Relaxed point defects in Cd2ZnSe2S (Cmc21)

Each is one defect in a periodic cell, named by the atoms that it adds and removes. Nearby atoms may have rearranged, and its site needn't be the most stable one. Unless it was free, the lattice is the bulk crystal's, which may come from another functional.

Zn in place of one S atom (Cd16S7Se16Zn9, charge -3, atomic moments summing to 0.5 μB), loosely relaxed in r2SCAN:
48
Lattice="0 -7.2011 6.7385 0 -7.2011 -6.7385 12.5692 0 0" pbc="T T T"
Zn 6.283 -8.301 -3.491
Cd 8.314 -4.871 -3.537
Zn 0.728 -4.606 -3.498
Cd 10.543 -8.349 -3.407
Cd 4.37 -4.861 -3.39
Cd 1.989 -8.556 -3.302
Se 10.761 -5.76 -2.936
Se 8.243 -9.568 -2.749
Se 4.359 -9.539 -2.564
S 12.479 -9.775 -2.483
S 6.369 -6.187 -2.466
Se 2.251 -6.085 -2.335
S 0.251 -2.62 -2.232
Cd 10.871 -13.116 -0.339
Cd 10.533 -5.578 -0.292
Zn 6.172 -13.242 -0.102
Zn 12.185 -9.681 -0.134
Cd 8.217 -9.545 -0.071
Zn 6.266 -6.109 -0.101
Cd 8.25 -2.255 -0.108
Cd 4.215 -2.296 0.039
Cd 4.143 -9.561 0.116
Zn 0.075 -2.46 0.064
Cd 2.01 -6.01 0.292
Se 10.369 -8.089 0.392
Cd 1.331 -12.815 0.635
Se 8.201 -12.11 0.552
Se 4.149 -12.134 0.72
Se 8.162 -4.781 0.669
Se 10.568 -1.313 0.676
Se 1.784 -8.568 0.841
Se 4.342 -4.843 0.817
Se 1.985 -1.135 0.821
S 6.204 -8.226 0.897
S 6.246 -0.983 0.898
S 0.006 -4.608 0.968
Zn 11.769 -11.525 1.414
Cd 10.844 -9.396 2.773
Zn 6.334 -8.274 3.258
Cd 8.398 -4.956 3.341
Zn 12.46 -4.758 3.325
Cd 1.997 -8.289 3.517
Cd 4.202 -4.902 3.487
Se 10.61 -6.271 3.797
Se 8.327 -9.515 3.967
Se 4.362 -9.499 4.106
S 6.289 -6.167 4.261
Se 1.892 -5.806 4.373

Zn in place of one Se atom (Cd16S8Se15Zn9, charge +2), relaxed in r2SCAN:
48
Lattice="0 -7.2011 6.7385 0 -7.2011 -6.7385 12.5692 0 0" pbc="T T T"
Zn 1.997 -5.919 -3.598
Zn 12.219 -4.457 -3.585
Zn 6.349 -8.254 -3.514
Cd 2.033 -8.736 -3.392
Cd 10.535 -8.507 -3.426
Cd 8.339 -4.882 -3.361
Cd 4.553 -4.738 -3.386
Se 4.382 -9.494 -2.647
Se 8.242 -9.52 -2.64
Se 10.672 -5.972 -2.624
S 12.54 -9.774 -2.453
S 6.331 -6.189 -2.445
Cd 1.998 -13.132 -0.231
Zn 6.28 -13.349 -0.125
Zn 12.522 -9.724 -0.106
Zn 6.315 -6.158 -0.099
Zn 12.54 -2.496 -0.094
Cd 10.518 -13.148 0.001
Cd 4.339 -9.562 0.007
Cd 8.28 -9.554 0.006
Cd 10.536 -5.975 0.04
Cd 8.264 -2.367 -0.024
Cd 4.284 -2.283 0.012
Cd 2.017 -5.941 0.462
Se 1.971 -8.518 0.597
Se 4.346 -4.854 0.627
Se 4.264 -12.124 0.729
Se 8.212 -12.096 0.734
Se 10.607 -8.515 0.747
Se 8.234 -4.899 0.72
Se 10.587 -1.291 0.687
Se 1.937 -1.219 0.722
S 0.035 -11.862 0.896
S 6.286 -8.24 0.924
S 12.524 -4.603 0.873
S 6.292 -1.029 0.901
Zn 12.495 -4.658 3.228
Cd 1.991 -8.468 3.264
Zn 6.297 -8.276 3.263
Cd 4.372 -4.827 3.313
Cd 10.543 -8.433 3.397
Cd 8.274 -4.863 3.367
Se 1.976 -5.884 3.902
Se 4.284 -9.476 4.095
Se 8.24 -9.538 4.075
Se 10.607 -5.899 4.098
S 0.04 -9.746 4.286
S 6.276 -6.181 4.278

Zn in place of one Se atom (Cd16S8Se15Zn9, charge -2), relaxed in r2SCAN:
48
Lattice="0 -7.2011 6.7385 0 -7.2011 -6.7385 12.5692 0 0" pbc="T T T"
Cd 2.358 -8.125 -3.665
Zn 12.302 -4.702 -3.587
Zn 6.346 -8.378 -3.403
Cd 10.696 -8.407 -3.382
Cd 8.064 -4.769 -3.412
Cd 3.976 -5.681 -2.956
Se 8.36 -9.566 -2.682
Zn 1.446 -5.933 -2.663
Se 10.318 -5.873 -2.695
S 0.203 -9.603 -2.55
Se 4.399 -9.579 -2.536
S 6.373 -6.293 -2.345
Cd 2.335 -5.578 -0.306
Zn 0.097 -9.628 -0.207
Zn 12.556 -2.58 -0.222
Cd 10.545 -13.111 -0.053
Cd 10.695 -5.891 -0.058
Cd 4.368 -2.375 -0.144
Zn 6.172 -13.314 -0.004
Cd 1.984 -13.131 0.048
Cd 8.277 -9.505 -0.027
Zn 6.366 -6.148 -0.015
Cd 8.297 -2.331 0.041
Cd 4.208 -9.596 0.13
Se 1.999 -1.36 0.451
Se 10.622 -8.458 0.646
Se 8.195 -12.064 0.679
Se 1.971 -8.288 0.675
Se 8.342 -4.894 0.742
Se 10.644 -1.259 0.683
S 12.509 -11.735 0.787
Se 4.57 -4.795 0.935
S 0.072 -4.603 0.91
Se 4.265 -12.121 0.951
S 6.285 -8.263 0.968
S 6.291 -1.043 0.969
Zn 0.059 -4.53 3.24
Cd 2.033 -8.513 3.342
Zn 6.182 -8.356 3.321
Cd 10.558 -8.377 3.304
Cd 8.23 -4.924 3.398
Cd 4.279 -4.894 3.549
Se 4.309 -9.773 3.972
Se 10.641 -5.832 4.041
Se 8.243 -9.458 4.11
Se 1.923 -5.931 4.104
S 12.479 -9.75 4.17
S 6.271 -6.255 4.376

Zn in place of one Se atom (Cd16S8Se15Zn9, charge -4), relaxed in r2SCAN:
48
Lattice="0 -7.2011 6.7385 0 -7.2011 -6.7385 12.5692 0 0" pbc="T T T"
Cd 1.953 -5.982 -5.337
Zn 0.067 -4.517 -3.613
Zn 6.263 -8.28 -3.459
Cd 10.706 -8.343 -3.412
Cd 8.202 -4.93 -3.408
Cd 2.075 -8.375 -3.289
Cd 3.918 -4.943 -3.021
Zn 1.625 -5.999 -2.758
Se 8.321 -9.434 -2.731
Se 10.556 -5.804 -2.743
S 12.535 -9.855 -2.562
Se 4.422 -9.633 -2.629
S 6.257 -6.198 -2.444
Cd 2.231 -5.931 -0.375
Zn 0.069 -9.686 -0.253
Cd 10.547 -13.152 -0.152
Zn 0.057 -2.611 -0.183
Zn 6.228 -13.321 -0.12
Cd 8.287 -9.55 -0.072
Zn 6.321 -6.152 -0.125
Cd 10.677 -5.893 -0.11
Cd 4.31 -2.41 -0.053
Cd 4.221 -9.624 0.026
Cd 8.303 -2.311 -0.044
Se 8.234 -12.097 0.649
Se 10.608 -8.448 0.592
Se 8.304 -4.878 0.639
Se 1.998 -1.416 0.587
S 12.377 -11.722 0.741
Se 10.648 -1.292 0.653
Se 4.394 -12.096 0.809
Se 1.959 -8.469 0.782
S 6.306 -8.257 0.883
Se 4.453 -4.913 0.86
S 0.088 -4.692 0.867
S 6.306 -1.043 0.906
Cd 10.506 -8.419 3.246
Zn 6.315 -8.24 3.228
Zn 0.113 -4.756 3.2
Cd 8.253 -4.771 3.295
Cd 2.008 -8.376 3.455
Cd 4.194 -4.986 3.51
Se 10.559 -5.89 3.943
Se 8.236 -9.539 4.028
Se 4.394 -9.433 4.049
S 12.462 -9.634 4.223
S 6.365 -6.165 4.271
Se 1.912 -5.91 4.345

Zn in place of one Se atom (Cd16S8Se15Zn9, charge +1, atomic moments summing to 0.5 μB), relaxed in r2SCAN:
48
Lattice="0 -7.2011 6.7385 0 -7.2011 -6.7385 12.5692 0 0" pbc="T T T"
Zn 12.232 -4.546 -3.639
Zn 6.247 -8.234 -3.512
Cd 1.808 -8.507 -3.372
Cd 10.514 -8.505 -3.431
Cd 8.259 -4.857 -3.411
Cd 4.305 -4.714 -3.331
Zn 2.038 -5.944 -2.84
Se 8.19 -9.49 -2.676
Se 4.244 -9.429 -2.721
Se 10.595 -5.958 -2.659
S 12.45 -9.853 -2.464
S 6.274 -6.14 -2.49
Zn 6.333 -6.152 -0.156
Zn 6.304 -13.33 -0.135
Cd 2.086 -13.175 -0.094
Zn 12.527 -9.759 -0.139
Cd 4.347 -9.556 -0.08
Zn 0.009 -2.545 -0.134
Cd 10.581 -13.184 -0.036
Cd 8.295 -9.559 -0.03
Cd 10.555 -5.974 0.004
Cd 4.301 -2.287 -0.022
Cd 8.275 -2.345 -0.042
Cd 2.067 -5.974 0.51
Se 1.969 -8.554 0.633
Se 4.353 -12.082 0.711
Se 8.274 -12.105 0.682
Se 10.62 -8.515 0.711
Se 4.386 -4.855 0.664
Se 8.254 -4.887 0.686
Se 1.948 -1.298 0.685
Se 10.618 -1.325 0.67
S 0.047 -11.881 0.862
S 6.305 -8.231 0.868
S 12.555 -4.649 0.877
S 6.307 -1.019 0.888
Zn 6.349 -8.194 3.205
Zn 12.533 -4.721 3.242
Cd 2.034 -8.495 3.307
Cd 8.309 -4.827 3.337
Cd 10.574 -8.491 3.365
Cd 4.348 -4.785 3.351
Se 8.246 -9.514 4.048
Se 1.985 -5.911 3.979
Se 4.387 -9.379 4.075
Se 10.604 -5.956 4.057
S 0.051 -9.818 4.246
S 6.316 -6.12 4.255

Zn in place of one Se atom (Cd16S8Se15Zn9, charge -1, atomic moments summing to 0.5 μB), relaxed in r2SCAN:
48
Lattice="0 -7.2011 6.7385 0 -7.2011 -6.7385 12.5692 0 0" pbc="T T T"
Zn 6.423 -8.362 -3.454
Cd 4.091 -5.736 -3.529
Zn 12.462 -4.489 -3.495
Cd 10.736 -8.401 -3.354
Cd 2.504 -8.154 -3.441
Cd 8.21 -4.831 -3.399
Se 8.411 -9.543 -2.678
Se 10.541 -5.84 -2.682
Se 4.53 -9.671 -2.599
S 0.291 -9.533 -2.504
Zn 1.644 -5.759 -2.516
S 6.357 -6.26 -2.433
Zn 0.074 -9.647 -0.168
Zn 6.24 -13.372 -0.135
Zn 6.247 -6.148 -0.086
Zn 12.534 -2.485 -0.098
Cd 4.285 -2.395 -0.116
Cd 1.951 -13.121 -0.015
Cd 10.535 -13.081 0.003
Cd 4.286 -9.539 0.046
Cd 8.294 -9.515 -0.022
Cd 1.878 -5.91 0.009
Cd 10.567 -5.875 -0.024
Cd 8.283 -2.332 0.002
Se 4.31 -12.109 0.67
Se 8.178 -12.073 0.685
Se 10.631 -8.441 0.673
Se 4.294 -4.921 0.724
Se 8.206 -4.885 0.717
Se 1.975 -1.292 0.658
Se 10.588 -1.224 0.728
Se 1.993 -8.474 0.802
S 12.524 -11.745 0.859
S 6.298 -8.249 0.944
S 6.257 -1.064 0.916
S 12.474 -4.53 0.998
Zn 6.174 -8.431 3.304
Cd 10.535 -8.305 3.328
Zn 0.038 -4.477 3.315
Cd 4.276 -4.967 3.365
Cd 8.233 -4.899 3.372
Cd 2.078 -8.531 3.461
Se 4.299 -9.869 3.996
Se 8.259 -9.491 4.08
Se 1.915 -5.919 4.065
Se 10.63 -5.774 4.097
S 12.473 -9.611 4.295
S 6.269 -6.289 4.264

Zn in place of one Se atom (Cd16S8Se15Zn9, charge -3, atomic moments summing to 0.5 μB), relaxed in r2SCAN:
48
Lattice="0 -7.2011 6.7385 0 -7.2011 -6.7385 12.5692 0 0" pbc="T T T"
Cd 1.942 -5.981 -5.46
Zn 0.079 -4.515 -3.715
Cd 10.657 -8.364 -3.428
Zn 6.229 -8.258 -3.44
Cd 8.234 -4.944 -3.387
Cd 1.93 -8.46 -3.27
Cd 3.904 -4.762 -2.997
Zn 1.699 -6.034 -2.837
Se 8.28 -9.435 -2.717
Se 10.632 -5.821 -2.746
Se 4.357 -9.595 -2.624
S 12.452 -9.9 -2.546
S 6.219 -6.147 -2.454
Cd 2.276 -5.949 -0.41
Cd 10.531 -13.181 -0.171
Zn 0.049 -9.661 -0.238
Zn 0.063 -2.627 -0.178
Zn 6.24 -13.313 -0.096
Cd 8.29 -9.561 -0.058
Zn 6.322 -6.15 -0.128
Cd 10.681 -5.893 -0.093
Cd 4.22 -9.627 0.032
Cd 4.322 -2.388 0.002
Cd 8.297 -2.318 -0.037
Se 10.603 -8.447 0.605
Se 8.31 -4.885 0.64
Se 1.99 -1.426 0.64
Se 10.656 -1.312 0.641
Se 8.249 -12.104 0.675
S 12.37 -11.734 0.7
Se 1.953 -8.464 0.771
S 0.136 -4.72 0.846
Se 4.398 -12.094 0.869
S 6.305 -8.257 0.879
Se 4.455 -4.906 0.857
S 6.317 -1.031 0.926
Zn 6.347 -8.22 3.221
Zn 0.123 -4.79 3.192
Cd 10.534 -8.468 3.259
Cd 8.271 -4.776 3.299
Cd 2 -8.336 3.433
Cd 4.201 -4.961 3.505
Se 10.57 -5.932 3.929
Se 8.245 -9.552 4.035
Se 4.394 -9.339 4.1
S 12.518 -9.696 4.209
S 6.367 -6.144 4.286
Se 1.924 -5.896 4.371

Se in place of one Zn atom (Cd32S16Se33Zn15, charge +2), loosely relaxed in r2SCAN:
96
Lattice="0 -14.4022 0 -12.5692 -7.2011 0 0 -7.2011 -13.4771" pbc="T T T"
Cd -4.306 -23.97 -13.463
Cd -10.568 -20.352 -13.459
Cd -8.262 -16.768 -13.463
Cd -1.999 -13.152 -13.458
Se -10.617 -22.92 -12.75
Se -10.603 -15.717 -12.752
Se -1.964 -8.519 -12.751
S -12.567 -26.321 -12.744
Se -8.242 -19.313 -12.727
Se -4.331 -19.303 -12.749
Se -1.949 -15.721 -12.75
Se -8.235 -12.102 -12.749
Se -4.324 -12.112 -12.727
S 0.001 -11.85 -12.552
S -6.288 -22.65 -12.547
S -6.28 -15.45 -12.547
Se -12.566 -26.288 -10.157
Zn -6.284 -22.664 -10.216
Zn -6.285 -15.463 -10.216
Zn 0 -11.879 -10.216
Cd -10.502 -22.81 -10.123
Cd -8.279 -19.26 -10.075
Cd -4.365 -19.203 -10.126
Cd -10.568 -15.787 -10.129
Cd -2.064 -15.613 -10.123
Cd -4.286 -12.06 -10.075
Cd -8.197 -11.999 -10.127
Cd -2.003 -8.583 -10.128
Se -10.619 -20.297 -9.355
Se -8.229 -16.695 -9.352
Se -1.948 -13.099 -9.354
Se -4.341 -9.495 -9.353
Se -8.233 -23.896 -9.343
Se -1.964 -20.342 -9.274
Se -4.336 -16.696 -9.344
Se -10.608 -13.136 -9.276
S -6.269 -20.573 -9.17
S -6.297 -13.372 -9.17
S 0 -9.783 -9.161
S -12.567 -24.102 -9.07
Zn -6.293 -20.549 -6.819
Zn -12.567 -16.943 -6.81
Zn -6.272 -13.349 -6.82
Zn -12.567 -24.113 -6.666
Cd -10.571 -20.334 -6.697
Cd -8.26 -16.756 -6.693
Cd -4.294 -16.745 -6.683
Cd -1.996 -13.134 -6.696
Cd -4.306 -9.555 -6.694
Cd -8.272 -9.544 -6.682
Cd -10.555 -13.156 -6.49
Cd -2.012 -5.958 -6.493
Se -10.592 -22.89 -5.994
Se -8.236 -19.306 -6.009
Se -4.345 -19.297 -5.994
Se -10.603 -15.723 -6.004
Se -1.973 -15.69 -5.995
Se -8.22 -12.097 -5.995
Se -4.33 -12.105 -6.009
Se -1.963 -8.524 -6.002
S -6.282 -15.437 -5.795
S 0.001 -11.838 -5.807
S -6.284 -8.236 -5.795
S 0 -4.634 -5.743
Zn 0 -11.873 -3.466
Cd -8.261 -19.265 -3.358
Zn -6.283 -15.467 -3.45
Cd -4.307 -12.064 -3.357
Zn -6.286 -8.266 -3.45
Zn -0.001 -4.679 -3.378
Cd -10.559 -15.678 -3.34
Cd -2.005 -15.682 -3.338
Cd -8.269 -12.062 -3.325
Cd -10.564 -8.48 -3.338
Cd -2.01 -8.478 -3.339
Cd -4.299 -4.861 -3.325
Se -10.602 -20.315 -2.688
Se -1.967 -13.114 -2.686
Se -8.235 -16.718 -2.643
Se -4.332 -16.712 -2.633
Se -10.6 -13.123 -2.636
Se -8.238 -9.511 -2.632
Se -4.335 -9.516 -2.642
Se -1.97 -5.923 -2.634
S 0.001 -9.772 -2.46
S -6.283 -13.373 -2.427
S -6.286 -6.172 -2.427
S 0 -2.559 -2.425
Cd -10.486 -20.41 -0.072
Zn -12.567 -16.915 -0.137
Zn -6.3 -13.349 -0.088
Cd -2.08 -13.212 -0.07
Zn -12.567 -9.749 -0.09
Zn -6.267 -6.148 -0.087
Cd -8.277 -16.743 0
Cd -4.29 -9.542 0.001

One interstitial Zn atom (Cd32S16Se32Zn17, charge +2), relaxed in r2SCAN:
97
Lattice="0 -14.4022 0 -12.5692 -7.2011 0 0 -7.2011 -13.4771" pbc="T T T"
Cd -10.586 -27.538 -13.468
Cd -8.28 -23.936 -13.463
Cd -4.288 -23.939 -13.459
Cd -10.587 -20.337 -13.468
Cd -2.004 -20.341 -13.472
Cd -8.278 -16.727 -13.457
Cd -4.285 -16.736 -13.464
Cd -1.992 -13.141 -13.466
Se -10.619 -22.896 -12.781
Se -8.243 -19.296 -12.797
Se -4.331 -19.293 -12.771
Se -10.619 -15.695 -12.774
Se -1.961 -15.69 -12.757
Se -8.24 -12.095 -12.79
Se -4.324 -12.093 -12.778
Se -1.959 -8.491 -12.772
S -6.285 -22.637 -12.565
S -0.013 -19.033 -12.571
S -6.28 -15.43 -12.563
S -0.003 -11.832 -12.563
Zn -6.279 -22.667 -10.224
Cd -8.279 -19.295 -10.157
Zn -0.032 -19.041 -10.24
Zn -6.264 -15.45 -10.236
Zn -0.001 -11.87 -10.229
Cd -10.595 -22.85 -10.13
Cd -4.297 -19.264 -10.125
Cd -10.585 -15.662 -10.132
Cd -2.003 -15.64 -10.112
Cd -8.261 -12.051 -10.146
Cd -4.251 -12.042 -10.141
Cd -2.018 -8.44 -10.132
Se -8.24 -16.716 -9.476
Se -10.616 -13.093 -9.456
Se -8.252 -23.904 -9.402
Se -10.613 -20.299 -9.402
Se -1.965 -20.295 -9.398
Se -4.337 -16.703 -9.405
Se -1.948 -13.097 -9.386
Se -4.326 -9.502 -9.399
S -6.287 -20.569 -9.201
S -0.014 -16.954 -9.201
S -6.263 -13.346 -9.229
S -0.01 -9.754 -9.215
Zn -6.264 -20.587 -6.871
Cd -8.267 -17.088 -6.923
Zn -0.061 -16.923 -6.874
Zn -6.127 -13.255 -6.937
Cd -10.766 -13.026 -6.875
Zn -0.227 -9.862 -6.945
Cd -10.614 -20.389 -6.767
Cd -4.219 -16.82 -6.795
Cd -4.234 -9.554 -6.762
Cd -8.322 -9.325 -6.793
Cd -2.062 -5.932 -6.763
Cd -1.983 -13.155 -6.748
Se -10.673 -22.921 -5.994
Se -8.258 -19.461 -5.964
Se -4.374 -19.308 -5.991
Se -10.493 -15.651 -5.99
Se -1.993 -15.684 -5.999
Se -8.251 -12.125 -6.006
Se -4.272 -12.08 -5.984
Se -1.931 -8.47 -5.997
S -12.555 -19.036 -5.821
S -6.361 -15.428 -5.823
S -6.244 -8.277 -5.827
S -0.089 -4.607 -5.814
Zn -8.453 -14.483 -5.598
Zn -0.013 -11.863 -3.464
Zn -6.267 -8.26 -3.472
Zn -0.017 -4.661 -3.458
Zn -6.243 -15.488 -3.381
Cd -8.286 -19.265 -3.305
Cd -1.991 -15.651 -3.339
Cd -4.274 -12.058 -3.327
Cd -2.015 -8.453 -3.336
Cd -10.601 -8.434 -3.329
Cd -4.28 -4.863 -3.329
Cd -10.609 -15.668 -3.243
Cd -8.276 -11.99 -3.249
Se -8.241 -16.7 -2.656
Se -10.613 -13.09 -2.664
Se -1.953 -13.105 -2.652
Se -10.628 -20.285 -2.647
Se -4.309 -16.715 -2.645
Se -8.248 -9.453 -2.645
Se -4.333 -9.506 -2.645
Se -1.954 -5.906 -2.644
S -6.284 -13.359 -2.457
S -6.278 -6.164 -2.455
S -0.028 -9.769 -2.449
S -0.008 -2.567 -2.448
Zn -6.279 -13.336 -0.097
Zn -0.016 -9.733 -0.093
Zn -6.275 -6.135 -0.109
Zn -0.008 -2.534 -0.102

One Cd vacancy (Cd31S16Se32Zn16, charge -2), relaxed in r2SCAN:
95
Lattice="0 -14.4022 0 -12.5692 -7.2011 0 0 -7.2011 -13.4771" pbc="T T T"
Cd -4.283 -23.933 -13.467
Cd -10.545 -20.36 -13.457
Cd -4.302 -16.762 -13.462
Cd -1.989 -13.143 -13.474
Cd -8.268 -24.095 -13.446
Cd -1.843 -20.317 -13.446
Cd -8.4 -16.666 -13.443
Se -10.635 -15.484 -12.861
Se -8.416 -12.225 -12.875
Se -10.585 -22.92 -12.78
Se -8.222 -19.263 -12.777
Se -4.28 -19.336 -12.794
Se -1.951 -15.71 -12.781
Se -4.332 -12.099 -12.778
Se -1.945 -8.503 -12.785
S -12.444 -26.285 -12.579
S -6.306 -22.652 -12.576
S -12.553 -19.046 -12.565
S -6.294 -15.448 -12.575
Zn -12.554 -26.248 -10.308
Cd -10.589 -15.619 -10.269
Cd -8.311 -12.091 -10.284
Zn -6.299 -22.673 -10.229
Zn -12.56 -19.064 -10.219
Zn -6.303 -15.467 -10.235
Cd -10.559 -22.877 -10.133
Cd -4.273 -19.275 -10.139
Cd -8.288 -19.244 -10.12
Cd -1.989 -15.671 -10.128
Cd -4.305 -12.063 -10.122
Cd -1.981 -8.449 -10.14
Se -8.235 -23.948 -9.409
Se -10.607 -20.318 -9.392
Se -1.943 -20.299 -9.396
Se -8.276 -16.687 -9.404
Se -4.333 -16.713 -9.405
Se -10.616 -13.098 -9.389
Se -1.961 -13.107 -9.397
Se -4.323 -9.499 -9.403
S -12.565 -24.164 -9.194
S -6.286 -20.564 -9.206
S -12.547 -16.951 -9.214
S -6.311 -13.358 -9.215
Zn -6.295 -20.536 -6.853
Zn -12.553 -16.94 -6.867
Zn -6.298 -13.334 -6.871
Zn -12.556 -24.133 -6.85
Cd -10.564 -13.151 -6.767
Cd -8.297 -9.551 -6.753
Cd -10.558 -20.353 -6.725
Cd -8.301 -16.753 -6.745
Cd -4.282 -16.743 -6.747
Cd -1.988 -13.146 -6.734
Cd -4.286 -9.545 -6.746
Cd -1.989 -5.946 -6.746
Se -10.611 -22.902 -5.989
Se -8.236 -19.301 -5.994
Se -4.326 -19.301 -6.029
Se -10.617 -15.697 -5.998
Se -1.953 -15.703 -6.006
Se -8.241 -12.102 -6.013
Se -4.332 -12.104 -6.028
Se -1.949 -8.505 -6.022
S -12.561 -19.039 -5.833
S -6.289 -15.44 -5.842
S -12.561 -11.841 -5.829
S -6.29 -8.244 -5.835
Zn -12.468 -19.126 -3.454
Zn -6.296 -15.474 -3.482
Zn -12.557 -11.859 -3.474
Zn -6.303 -8.264 -3.468
Cd -4.272 -12.071 -3.356
Cd -8.289 -12.042 -3.352
Cd -4.311 -4.864 -3.36
Cd -8.4 -19.322 -3.301
Cd -10.563 -15.692 -3.325
Cd -1.97 -15.656 -3.327
Cd -1.983 -8.477 -3.349
Cd -10.581 -8.331 -3.298
Se -4.325 -16.702 -2.66
Se -4.333 -9.51 -2.657
Se -1.958 -5.904 -2.664
Se -8.224 -16.727 -2.648
Se -10.61 -13.117 -2.646
Se -1.948 -13.098 -2.65
Se -8.257 -9.494 -2.65
S -6.286 -13.367 -2.462
S -6.3 -6.162 -2.458
Se -10.638 -20.29 -2.428
S -12.547 -9.774 -2.446
S -0.004 -9.783 -2.446
Zn -12.549 -17.035 -0.066
Zn -6.277 -13.339 -0.103
Zn -12.452 -9.697 -0.062
Zn -6.374 -6.088 -0.072

One Zn vacancy (Cd32S16Se32Zn15, charge -2), relaxed in r2SCAN:
95
Lattice="0 -14.4022 0 -12.5692 -7.2011 0 0 -7.2011 -13.4771" pbc="T T T"
Cd -10.644 -27.485 -13.436
Cd -8.311 -23.953 -13.432
Cd -4.27 -23.923 -13.447
Cd -10.577 -20.355 -13.444
Cd -1.926 -20.284 -13.436
Cd -4.259 -16.751 -13.432
Cd -8.298 -16.723 -13.447
Cd -1.992 -13.154 -13.444
Se -8.24 -19.293 -12.764
Se -4.329 -12.091 -12.764
Se -10.632 -22.896 -12.739
Se -4.323 -19.309 -12.75
Se -10.614 -15.672 -12.747
Se -1.937 -15.695 -12.739
Se -8.246 -12.109 -12.75
Se -1.954 -8.471 -12.746
S -6.294 -22.636 -12.559
S -6.276 -15.435 -12.559
S -0.001 -18.994 -12.542
S 0 -11.828 -12.546
Zn -6.302 -22.672 -10.199
Zn -6.269 -15.471 -10.199
Zn 0 -11.848 -10.187
Cd -10.667 -22.936 -10.054
Cd -8.287 -19.263 -10.103
Cd -4.191 -19.33 -10.06
Cd -1.902 -15.732 -10.053
Cd -10.568 -15.53 -10.058
Cd -8.377 -12.13 -10.061
Cd -4.284 -12.061 -10.103
Cd -1.999 -8.33 -10.058
Se -1.842 -20.217 -9.456
Se -10.728 -13.015 -9.456
Se -8.26 -23.921 -9.418
Se -10.613 -20.324 -9.409
Se -8.249 -16.701 -9.409
Se -4.31 -16.719 -9.419
Se -1.957 -13.122 -9.407
Se -4.321 -9.498 -9.41
S -6.283 -20.56 -9.195
S -6.285 -13.359 -9.195
S 0.001 -9.734 -9.209
S -0.001 -17.032 -9.149
Zn -6.276 -20.53 -6.851
Zn 0 -16.91 -6.886
Zn -6.292 -13.329 -6.85
Cd -10.594 -13.113 -6.872
Zn 0.001 -9.726 -6.868
Cd -1.975 -5.912 -6.87
Cd -10.57 -20.351 -6.754
Cd -8.296 -16.726 -6.755
Cd -4.277 -16.743 -6.77
Cd -1.999 -13.15 -6.753
Cd -8.293 -9.543 -6.77
Cd -4.273 -9.524 -6.755
Se -10.602 -22.889 -5.992
Se -8.241 -19.287 -6.026
Se -4.312 -19.299 -6.026
Se -10.617 -15.666 -6.035
Se -1.966 -15.689 -5.992
Se -8.257 -12.099 -6.026
Se -4.328 -12.085 -6.026
Se -1.951 -8.466 -6.034
S -6.282 -15.439 -5.83
S 0 -11.835 -5.846
S -6.287 -8.238 -5.831
S 0 -4.62 -5.821
Zn -6.289 -15.466 -3.48
Zn -0.001 -11.863 -3.489
Zn -6.283 -8.265 -3.481
Zn -0.001 -4.659 -3.497
Cd -8.291 -19.251 -3.365
Cd -10.568 -15.64 -3.381
Cd -8.294 -12.055 -3.372
Cd -4.28 -12.049 -3.365
Cd -2.004 -8.439 -3.381
Cd -4.278 -4.854 -3.372
Cd -1.999 -15.651 -3.342
Cd -10.572 -8.449 -3.343
Se -10.615 -20.295 -2.648
Se -8.244 -16.695 -2.633
Se -4.336 -16.702 -2.637
Se -10.619 -13.094 -2.631
Se -1.956 -13.095 -2.647
Se -8.235 -9.502 -2.637
Se -4.328 -9.494 -2.633
Se -1.953 -5.893 -2.631
S -6.286 -13.359 -2.46
S -0.001 -9.745 -2.494
S -6.284 -6.157 -2.46
S -0.001 -2.564 -2.438
Zn -6.271 -13.328 -0.1
Zn 0 -9.799 -0.129
Zn -6.299 -6.127 -0.1
Zn 0 -2.514 -0.077
